Relaxed point defects in InAl2P3 (Imm2)

Each is one defect in a periodic cell, named by the atoms that it adds and removes. Nearby atoms may have rearranged, and its site needn't be the most stable one. Unless it was free, the lattice is the bulk crystal's, which may come from another functional.

One interstitial Al atom (Al17In8P24, charge +2, atomic moments summing to 0.4 μB), relaxed in r2SCAN:
49
Lattice="7.931 0 -5.6175 -7.931 0 -5.6175 0 11.907 0" pbc="T T T"
Al 0 3.955 -11.216
Al 0.002 7.949 -11.218
P -1.969 0.002 -9.638
P 1.982 11.904 -9.647
Al -2.063 2.099 -8.413
Al 2.06 2.094 -8.419
In -1.989 5.949 -8.397
In 1.998 5.957 -8.396
Al -2.059 9.809 -8.418
Al 2.064 9.809 -8.419
Al 0.007 0 -8.342
P -3.985 2.126 -7.061
P 0.001 2.051 -7.069
P 3.982 2.119 -7.061
P -3.981 9.781 -7.066
P 3.985 9.788 -7.058
P 0.001 9.857 -7.071
P 0.004 5.954 -6.856
P -3.969 5.95 -6.847
P 3.973 5.957 -6.843
In 3.911 0.002 -5.68
In -3.907 11.903 -5.692
Al -3.964 3.971 -5.583
Al 3.961 3.97 -5.588
Al -3.96 7.933 -5.59
Al 3.965 7.937 -5.585
Al -0.007 3.999 -5.547
Al 0.002 7.909 -5.548
In -0.007 0.001 -5.341
P -5.953 3.897 -4.28
P -1.99 3.88 -4.269
P 1.987 3.875 -4.277
P 5.95 3.891 -4.285
P -5.948 8.013 -4.287
P -1.988 8.034 -4.274
P 1.989 8.028 -4.274
P 5.955 8.01 -4.282
P -2.069 0.003 -3.952
P 2.062 -0.001 -3.958
Al -1.992 2.055 -2.788
Al 1.992 2.053 -2.791
In -1.975 5.958 -2.78
In 1.979 5.951 -2.783
Al -1.992 9.856 -2.788
Al 1.994 9.851 -2.793
P 0.001 2.132 -1.495
P 0.004 9.773 -1.497
P 0.002 5.953 -1.222
In 0.006 11.905 -0.169

One interstitial In atom (Al16In9P24, charge +3), relaxed in r2SCAN:
49
Lattice="7.931 0 -5.6175 -7.931 0 -5.6175 0 11.907 0" pbc="T T T"
Al 0 3.97 -11.215
Al 0.001 7.936 -11.214
P 2.084 0.001 -9.685
P -2.082 11.906 -9.687
Al -2.099 2.133 -8.427
Al 2.104 2.134 -8.428
In -1.986 5.953 -8.401
In 1.992 5.954 -8.401
Al -2.102 9.773 -8.428
Al 2.098 9.772 -8.427
In 0 0 -8.325
P -3.996 2.14 -7.051
P 4.001 2.143 -7.054
P 0.005 2.166 -7.057
P -0.002 9.741 -7.057
P -4 9.764 -7.054
P 3.997 9.766 -7.052
P -3.958 5.952 -6.858
P 0.002 5.955 -6.859
P 3.963 5.954 -6.859
In 3.833 0.001 -5.755
In -3.83 11.904 -5.754
Al -3.958 3.991 -5.58
Al 3.958 3.992 -5.58
Al -3.958 7.914 -5.58
Al 3.959 7.915 -5.58
Al 0 4.05 -5.491
Al 0.001 7.859 -5.491
In 0.003 0.004 -5.316
P -5.949 3.905 -4.293
P -1.994 3.875 -4.26
P 1.994 3.877 -4.258
P 5.949 3.904 -4.293
P -5.948 8.002 -4.293
P -1.993 8.03 -4.259
P 1.995 8.03 -4.259
P 5.95 8.001 -4.293
P -2.073 -0.001 -3.964
P 2.075 0 -3.963
Al -1.979 2.055 -2.784
Al 1.985 2.056 -2.784
In -1.978 5.952 -2.772
In 1.984 5.954 -2.77
Al -1.983 9.851 -2.783
Al 1.98 9.851 -2.784
P 0.003 2.139 -1.48
P -0.001 9.767 -1.48
P 0.002 5.953 -1.231
In 0.004 0 -0.185

One interstitial In atom (Al16In9P24, charge +1), loosely relaxed in r2SCAN:
49
Lattice="7.931 0 -5.6175 -7.931 0 -5.6175 0 11.907 0" pbc="T T T"
P 1.987 0 -9.743
P -1.756 11.902 -9.499
Al 1.982 2.121 -8.524
Al 1.983 9.784 -8.524
Al -1.962 2.072 -8.38
In -1.957 5.944 -8.429
In 1.988 5.951 -8.408
Al -1.962 9.827 -8.384
P -3.957 2.106 -7.106
P -3.955 9.796 -7.107
P -0.015 2.127 -7.037
P 3.976 2.135 -7.048
P -0.012 9.775 -7.047
P 3.978 9.775 -7.037
In 1.975 -0.001 -6.87
P -3.939 5.952 -6.878
P 0.013 5.953 -6.852
P 3.96 5.951 -6.85
In -4 11.904 -5.71
Al -3.947 3.958 -5.64
Al 0.002 3.976 -5.571
Al 3.955 3.974 -5.57
Al -3.939 7.946 -5.64
Al 0.012 7.931 -5.573
Al 3.963 7.929 -5.57
In 4.299 0.007 -5.406
In -0.35 11.901 -5.401
P -5.954 3.929 -4.349
P -2.001 3.876 -4.285
P 1.98 3.887 -4.26
P 5.963 3.864 -4.288
P -5.942 7.974 -4.347
P -1.992 8.039 -4.288
P 1.985 8.019 -4.259
P 5.966 8.029 -4.285
P 1.976 0 -4.02
P -2.22 0.003 -3.871
Al 1.98 2.034 -2.8
Al -2.006 2.08 -2.763
In -2 5.96 -2.811
In 1.987 5.953 -2.777
Al -2.007 9.83 -2.76
Al 1.982 9.872 -2.799
P -0.01 2.105 -1.488
P -0.01 9.801 -1.489
P -0.018 5.956 -1.259
In 0.037 -0.001 -0.087
Al -0.024 3.959 -0.025
Al -0.017 7.95 -0.022

One interstitial In atom (Al16In9P24, charge +2, atomic moments summing to 0.5 μB), loosely relaxed in r2SCAN:
49
Lattice="7.931 0 -5.6175 -7.931 0 -5.6175 0 11.907 0" pbc="T T T"
P 1.985 -0.001 -9.694
P -1.756 11.904 -9.499
Al 1.985 2.16 -8.547
Al 1.983 9.745 -8.546
Al -1.966 2.069 -8.382
In -1.967 5.949 -8.443
In 1.987 5.953 -8.383
Al -1.968 9.832 -8.384
P -3.965 2.096 -7.103
P -3.965 9.807 -7.102
P 0.012 2.106 -7.043
P 3.953 2.112 -7.046
P 0.01 9.796 -7.048
P 3.952 9.797 -7.041
In 1.977 -0.001 -6.879
P -3.933 5.951 -6.878
P -0.005 5.953 -6.853
P 3.975 5.953 -6.85
In -3.995 11.906 -5.689
Al -3.943 3.958 -5.641
Al 0.013 3.975 -5.565
Al 3.948 3.976 -5.564
Al -3.939 7.944 -5.642
Al 0.016 7.93 -5.567
Al 3.952 7.93 -5.563
In 4.301 0.004 -5.392
In -0.343 11.903 -5.388
P -5.952 3.954 -4.357
P -5.946 7.951 -4.357
P -1.995 3.864 -4.287
P 1.98 3.893 -4.255
P 5.96 3.858 -4.289
P -1.992 8.047 -4.289
P 1.982 8.013 -4.256
P 5.962 8.041 -4.288
P 1.98 -0.001 -4.057
P -2.216 0.001 -3.876
Al 1.982 2.042 -2.814
Al -2.001 2.074 -2.764
In -1.995 5.957 -2.824
In 1.987 5.953 -2.762
Al -2.002 9.834 -2.762
Al 1.982 9.863 -2.814
P -0.002 2.097 -1.486
P -0.002 9.811 -1.486
P -0.027 5.954 -1.262
In 0.032 0 -0.069
Al -0.026 3.96 -0.026
Al -0.023 7.947 -0.025

P in place of one Al atom (Al15In8P25, charge +1, atomic moments summing to 0.5 μB), loosely relaxed in r2SCAN:
48
Lattice="7.931 0 -5.6175 -7.931 0 -5.6175 0 11.907 0" pbc="T T T"
P -0.003 3.932 -11.215
Al -0.001 7.947 -11.175
In 0.002 11.878 -11.187
P -1.994 11.902 -9.656
P 1.995 11.899 -9.653
Al -1.96 1.994 -8.422
Al 1.961 1.996 -8.423
In -1.972 5.967 -8.411
In 1.969 5.967 -8.412
Al -1.982 9.892 -8.401
Al 1.977 9.888 -8.4
P -3.938 2.093 -7.091
P 0.001 2.083 -7.085
P 3.94 2.093 -7.09
P -3.952 9.823 -7.063
P -0.002 9.823 -7.07
P 3.949 9.819 -7.064
P -3.953 5.959 -6.84
P -0.002 5.951 -6.836
P 3.954 5.958 -6.844
In -3.937 0.007 -5.589
In -0.001 0.001 -5.59
In 3.939 0.003 -5.591
Al -3.937 3.942 -5.633
Al -0.001 3.934 -5.612
Al 3.932 3.942 -5.633
Al -3.951 7.972 -5.588
Al 0.001 7.97 -5.592
Al 3.949 7.969 -5.589
P -5.936 3.867 -4.299
P -1.979 3.867 -4.274
P 1.975 3.863 -4.273
P 5.929 3.864 -4.296
P -5.941 8.037 -4.269
P -1.971 8.04 -4.251
P 5.938 8.039 -4.267
P 1.972 8.041 -4.247
P -1.965 0.012 -3.992
P 1.963 0.013 -3.996
Al -2.011 2.041 -2.784
Al 2.011 2.039 -2.782
In -2.009 5.937 -2.797
In 2.014 5.935 -2.797
Al -1.993 9.891 -2.767
Al 1.99 9.894 -2.766
P -0.002 9.788 -1.453
P 0.001 2.138 -1.426
P 0.002 5.873 -1.198

P in place of one In atom (Al16In7P25, charge +2), relaxed in r2SCAN:
48
Lattice="7.931 0 -5.6175 -7.931 0 -5.6175 0 11.907 0" pbc="T T T"
P 0.001 0.002 -11.194
Al -0.002 3.942 -11.165
Al -0.001 7.964 -11.166
P 1.791 -0.001 -9.842
P -1.786 11.905 -9.847
Al -1.911 2.042 -8.459
Al 1.91 2.044 -8.458
Al -1.912 9.862 -8.459
Al 1.911 9.863 -8.457
In -1.979 5.953 -8.409
In 1.983 5.954 -8.411
P -3.902 2.073 -7.118
P -0.002 2.091 -7.069
P 3.902 2.075 -7.118
P -3.904 9.834 -7.118
P -0.001 9.816 -7.07
P 3.902 9.832 -7.115
P -3.924 5.953 -6.808
P 0.002 5.954 -6.835
P 3.924 5.954 -6.807
In -3.96 0 -5.667
In 3.962 0 -5.669
In 0.001 0 -5.604
Al -3.908 3.923 -5.591
Al 3.905 3.923 -5.59
Al -0.001 3.95 -5.575
Al -3.907 7.984 -5.591
Al -0.001 7.957 -5.575
Al 3.906 7.983 -5.589
P -5.926 3.874 -4.298
P 5.923 3.874 -4.299
P -5.926 8.034 -4.299
P 5.925 8.03 -4.298
P -1.95 3.846 -4.205
P 1.947 3.845 -4.202
P -1.95 8.061 -4.204
P 1.947 8.064 -4.203
P -2.019 0.001 -4.043
P 2.019 -0.001 -4.044
Al -2.024 1.965 -2.76
Al 2.023 1.962 -2.759
In -2.01 5.954 -2.75
In 2.014 5.955 -2.751
Al -2.025 9.944 -2.76
Al 2.021 9.944 -2.758
P -0.002 1.861 -1.304
P -0.005 10.049 -1.301
P 0.002 5.953 -1.222

P in place of one In atom (Al16In7P25, charge +1, atomic moments summing to 0.5 μB), loosely relaxed in r2SCAN:
48
Lattice="7.931 0 -5.6175 -7.931 0 -5.6175 0 11.907 0" pbc="T T T"
P -0.008 0.001 -11.181
Al 0 3.945 -11.193
Al -0.001 7.96 -11.195
P -1.805 0.002 -9.769
P 1.799 0.001 -9.783
Al -1.927 2.032 -8.438
Al 1.926 2.03 -8.446
In -1.986 5.954 -8.412
In 1.985 5.955 -8.41
Al -1.928 9.875 -8.441
Al 1.925 9.878 -8.443
P -3.923 2.076 -7.109
P 0.002 2.088 -7.064
P 3.922 2.074 -7.11
P -3.924 9.831 -7.109
P 0 9.819 -7.064
P 3.922 9.834 -7.111
P -3.943 5.952 -6.819
P -0.002 5.953 -6.84
P 3.943 5.954 -6.82
In -3.989 0.001 -5.639
In 0.001 0 -5.586
In 3.994 0 -5.637
Al -3.93 3.926 -5.595
Al -0.001 3.948 -5.582
Al 3.928 3.925 -5.597
Al -3.93 7.98 -5.597
Al -0.001 7.958 -5.582
Al 3.928 7.982 -5.599
P -5.936 3.873 -4.288
P 5.933 3.87 -4.288
P -5.935 8.036 -4.288
P 5.934 8.037 -4.29
P -1.963 3.853 -4.23
P 1.962 3.851 -4.231
P -1.964 8.054 -4.231
P 1.962 8.054 -4.233
P -2.019 -0.001 -4.03
P 2.021 -0.001 -4.031
Al -1.994 1.988 -2.76
Al 1.994 1.988 -2.76
In -1.996 5.954 -2.768
In 1.999 5.953 -2.77
Al -1.993 9.917 -2.76
Al 1.995 9.916 -2.763
P 0 1.989 -1.359
P 0.005 9.914 -1.363
P 0.002 5.952 -1.223

Al in place of one P atom (Al17In8P23, charge -2), relaxed in r2SCAN:
48
Lattice="7.931 0 -5.6175 -7.931 0 -5.6175 0 11.907 0" pbc="T T T"
Al 0 3.936 -11.217
Al -0.003 7.967 -11.217
In 0.002 11.905 -11.227
P 1.981 0 -9.656
P -1.979 11.905 -9.655
Al -1.963 2.027 -8.43
Al 1.969 2.03 -8.433
In -1.903 5.953 -8.423
In 1.906 5.951 -8.424
Al -1.969 9.875 -8.432
Al 1.963 9.876 -8.433
P -3.922 2.064 -7.068
P 0.006 2.057 -7.081
P 3.925 2.066 -7.07
P -3.927 9.838 -7.07
P -0.004 9.846 -7.082
P 3.92 9.84 -7.068
P -3.976 5.954 -6.865
P 3.977 5.951 -6.868
Al 0 5.953 -6.755
In 3.94 0.001 -5.572
Al -3.945 3.947 -5.62
Al 3.947 3.946 -5.62
Al -3.948 7.958 -5.618
Al 3.945 7.956 -5.621
In -3.936 11.904 -5.572
In 0.003 11.905 -5.622
Al 0.002 3.856 -5.539
Al -0.006 8.049 -5.538
P -5.919 3.842 -4.328
P 5.921 3.841 -4.325
P -5.923 8.062 -4.327
P 5.918 8.061 -4.325
P -2.007 3.82 -4.224
P 2.008 3.82 -4.224
P -2.01 8.083 -4.221
P 2.006 8.086 -4.227
P -1.965 -0.001 -4.002
P 1.967 11.905 -4.002
Al -2.016 2.005 -2.754
Al 2.02 2.004 -2.755
In -1.979 5.951 -2.795
In 1.985 5.954 -2.798
Al -2.021 9.9 -2.754
Al 2.014 9.899 -2.755
P 0.003 2.083 -1.465
P -0.004 9.82 -1.466
P 0.003 5.952 -1.229

Al in place of one P atom (Al17In8P23, charge -1, atomic moments summing to 0.5 μB), loosely relaxed in r2SCAN:
48
Lattice="7.931 0 -5.6175 -7.931 0 -5.6175 0 11.907 0" pbc="T T T"
In -0.001 -0.001 -11.214
P -1.985 0.014 -9.652
P 1.984 11.889 -9.655
In 1.855 5.885 -8.524
In -1.851 6.018 -8.526
Al -1.951 2.033 -8.422
Al 1.987 2.007 -8.43
Al -1.988 9.895 -8.429
Al 1.95 9.87 -8.423
P -3.906 2.052 -7.066
P 0.024 2.058 -7.078
P 3.943 2.078 -7.073
P -3.944 9.827 -7.072
P -0.024 9.845 -7.079
P 3.905 9.852 -7.065
P 3.882 5.946 -6.87
P -3.88 5.959 -6.869
Al -0.002 5.952 -6.678
In 3.943 0.013 -5.574
Al -3.9 3.936 -5.633
Al 3.955 3.944 -5.607
Al -3.956 7.96 -5.608
Al 3.9 7.968 -5.633
In -3.939 11.892 -5.574
In 0.004 11.905 -5.614
Al 0.063 3.812 -5.493
Al -0.066 8.091 -5.492
P -5.903 3.805 -4.361
P 5.903 8.098 -4.362
P 5.955 3.858 -4.321
P -5.957 8.043 -4.32
P -1.981 3.83 -4.222
P 2.046 3.813 -4.189
P -2.048 8.093 -4.187
P 1.979 8.075 -4.225
P 1.974 0.001 -4.009
P -1.97 11.904 -4.011
Al -2.003 1.996 -2.762
In -2.01 5.95 -2.776
In 2.015 5.955 -2.777
Al 2.002 9.907 -2.762
Al 2.03 1.986 -2.738
Al -2.031 9.921 -2.737
P 0.006 2.066 -1.471
P -0.006 9.839 -1.471
P 0.002 5.952 -1.225
Al 0.012 3.918 -0.01
Al -0.012 7.986 -0.011

In in place of one P atom (Al16In9P23, charge -2), loosely relaxed in r2SCAN:
48
Lattice="7.931 0 -5.6175 -7.931 0 -5.6175 0 11.907 0" pbc="T T T"
Al 0.001 3.932 -11.222
Al -0.002 7.971 -11.222
In 0.002 11.906 -11.23
P 1.98 0 -9.66
P -1.978 11.904 -9.66
In -1.972 5.952 -8.486
In 1.975 5.95 -8.486
Al -1.959 2.023 -8.433
Al 1.967 2.026 -8.436
Al -1.968 9.878 -8.434
Al 1.959 9.881 -8.434
P 0.008 2.05 -7.08
P -3.909 2.055 -7.068
P 3.915 2.056 -7.07
P -3.916 9.848 -7.069
P -0.006 9.853 -7.081
P 3.908 9.851 -7.068
P -3.989 5.953 -6.867
P 3.989 5.95 -6.871
In -0.001 5.953 -6.702
In 3.933 0.001 -5.562
Al -3.936 3.94 -5.632
Al 3.938 3.939 -5.632
Al -3.939 7.965 -5.63
Al 3.936 7.963 -5.634
In -3.928 11.904 -5.562
In 0.004 11.905 -5.624
Al 0.003 3.793 -5.491
Al -0.008 8.111 -5.49
P -5.909 3.823 -4.347
P 5.913 3.821 -4.346
P -5.914 8.082 -4.346
P 5.908 8.079 -4.346
P -2.016 3.808 -4.21
P 2.019 3.809 -4.209
P -2.022 8.094 -4.205
P 2.014 8.098 -4.214
P 1.962 -0.001 -3.995
P -1.959 11.905 -3.996
In -1.969 5.95 -2.797
In 1.974 5.955 -2.799
Al -2.023 1.997 -2.743
Al 2.027 1.997 -2.742
Al -2.028 9.908 -2.741
Al 2.022 9.906 -2.743
P 0.002 2.08 -1.467
P -0.002 9.823 -1.467
P 0.003 5.952 -1.224

In in place of one P atom (Al16In9P23, charge -1, atomic moments summing to 0.5 μB), loosely relaxed in r2SCAN:
48
Lattice="7.931 0 -5.6175 -7.931 0 -5.6175 0 11.907 0" pbc="T T T"
In 0.001 -0.001 -11.219
P -1.982 0.014 -9.659
P 1.983 11.888 -9.659
In 1.917 5.883 -8.581
In -1.912 6.02 -8.586
Al -1.949 2.028 -8.422
Al 1.989 2.002 -8.432
Al -1.99 9.9 -8.431
Al 1.948 9.875 -8.423
P -3.896 2.045 -7.062
P 0.027 2.052 -7.081
P 3.936 2.068 -7.07
P -3.936 9.834 -7.068
P -0.028 9.851 -7.081
P 3.894 9.863 -7.062
P 3.889 5.946 -6.871
P -3.886 5.958 -6.872
In -0.001 5.952 -6.634
In 3.933 0.014 -5.563
Al -3.891 3.932 -5.641
Al 3.948 3.938 -5.617
Al -3.948 7.964 -5.615
Al 3.889 7.974 -5.643
In -3.931 11.891 -5.565
In 0.004 11.905 -5.619
Al 0.068 3.75 -5.45
Al -0.071 8.153 -5.449
P -5.895 3.784 -4.382
P 5.893 8.121 -4.384
P 5.948 3.839 -4.338
P -5.95 8.061 -4.336
P -1.983 3.82 -4.211
P 2.057 3.804 -4.172
P -2.059 8.101 -4.168
P 1.982 8.086 -4.213
P 1.965 0 -4.002
P -1.964 11.905 -4.006
Al -2.009 1.991 -2.752
In -2.004 5.947 -2.774
In 2.009 5.958 -2.775
Al 2.009 9.912 -2.751
Al 2.039 1.978 -2.726
Al -2.04 9.929 -2.725
P 0.007 2.063 -1.475
P -0.007 9.841 -1.475
P 0.002 5.952 -1.225
Al 0.011 3.914 -0.017
Al -0.012 7.989 -0.016

P in place of one Al atom (Al31In16P49, charge +2), relaxed in r2SCAN:
96
Lattice="7.931 0 -11.235 7.931 0 11.235 7.931 -11.907 0" pbc="T T T"
In 7.931 -0.031 -11.184
P 13.999 -8.038 -9.965
P 9.909 -3.858 -9.9
Al 13.93 -9.939 -8.423
Al 9.92 -2.025 -8.4
P 11.924 -9.802 -7.131
P 15.862 -9.833 -7.067
P 7.93 -2.103 -7.087
P 11.898 -2.084 -7.066
P 11.909 -5.964 -6.875
In 11.898 -11.884 -5.608
Al 11.924 -7.97 -5.63
Al 15.862 -7.973 -5.595
Al 7.931 -3.963 -5.62
Al 11.902 -3.953 -5.608
In 7.931 -0.031 -5.597
P 9.919 -8.05 -4.317
P 13.883 -8.048 -4.274
P 17.84 -8.048 -4.274
P 5.959 -3.894 -4.277
P 9.904 -3.895 -4.277
P 13.879 -3.856 -4.279
P 5.947 -0.018 -4.036
P 9.915 -0.018 -4.036
Al 9.96 -9.853 -2.806
Al 13.894 -9.909 -2.807
Al 17.829 -9.909 -2.807
In 9.96 -5.995 -2.827
In 13.893 -5.948 -2.811
In 17.83 -5.948 -2.811
Al 5.946 -2.036 -2.801
Al 9.915 -2.036 -2.801
Al 13.872 -1.998 -2.805
P 11.909 -9.832 -1.473
P 15.862 -9.841 -1.469
P 19.814 -9.832 -1.474
P 7.931 -2.165 -1.475
P 3.967 -2.092 -1.476
P 11.894 -2.092 -1.477
P 15.862 -2.063 -1.486
P 7.93 -9.728 -1.396
P 7.931 -6.08 -1.184
P 15.862 -5.953 -1.229
P 11.904 -5.942 -1.235
Al 11.897 -7.963 -0.053
Al 19.826 -7.963 -0.053
P 7.931 -7.968 -0.009
Al 15.861 -7.975 -0.005
Al 3.953 -3.931 0.009
Al 11.909 -3.931 0.009
Al 15.862 -3.928 0
In 3.981 -0.017 0.003
In 7.931 -0.044 -0.006
In 11.881 -0.017 0.003
Al 7.931 -3.969 0.065
P 9.795 -8.038 1.272
P 13.85 -8.039 1.324
P 17.873 -8.039 1.324
P 5.939 -3.854 1.338
P 9.923 -3.854 1.338
P 13.884 -3.858 1.335
P 1.996 -0.019 1.572
P 5.955 -0.012 1.571
P 9.907 -0.012 1.571
P 13.866 -0.019 1.572
Al 9.863 -9.939 2.812
Al 13.87 -9.898 2.794
Al 17.854 -9.898 2.794
In 13.877 -5.95 2.8
In 17.846 -5.951 2.8
In 5.983 -5.908 2.828
In 9.879 -5.908 2.828
Al 5.945 -2.004 2.836
Al 9.916 -2.004 2.836
Al 13.872 -2.025 2.835
P 11.87 -9.802 4.104
P 15.862 -9.818 4.111
P 7.931 -2.078 4.153
P 11.894 -2.084 4.17
P 7.931 -5.954 4.411
P 11.884 -5.964 4.361
P 15.862 -5.965 4.364
In 11.894 -11.885 5.627
In 15.862 -11.887 5.614
Al 11.868 -7.97 5.606
Al 15.862 -7.976 5.591
Al 11.89 -3.953 5.627
Al 7.931 -3.923 5.636
P 13.873 -8.051 6.918
P 9.914 -3.856 6.956
P 13.896 -11.875 7.21
P 17.828 -11.874 7.211
Al 13.832 -9.854 8.428
In 13.832 -5.994 8.408
Al 9.921 -1.998 8.431
P 11.889 -5.942 9.999
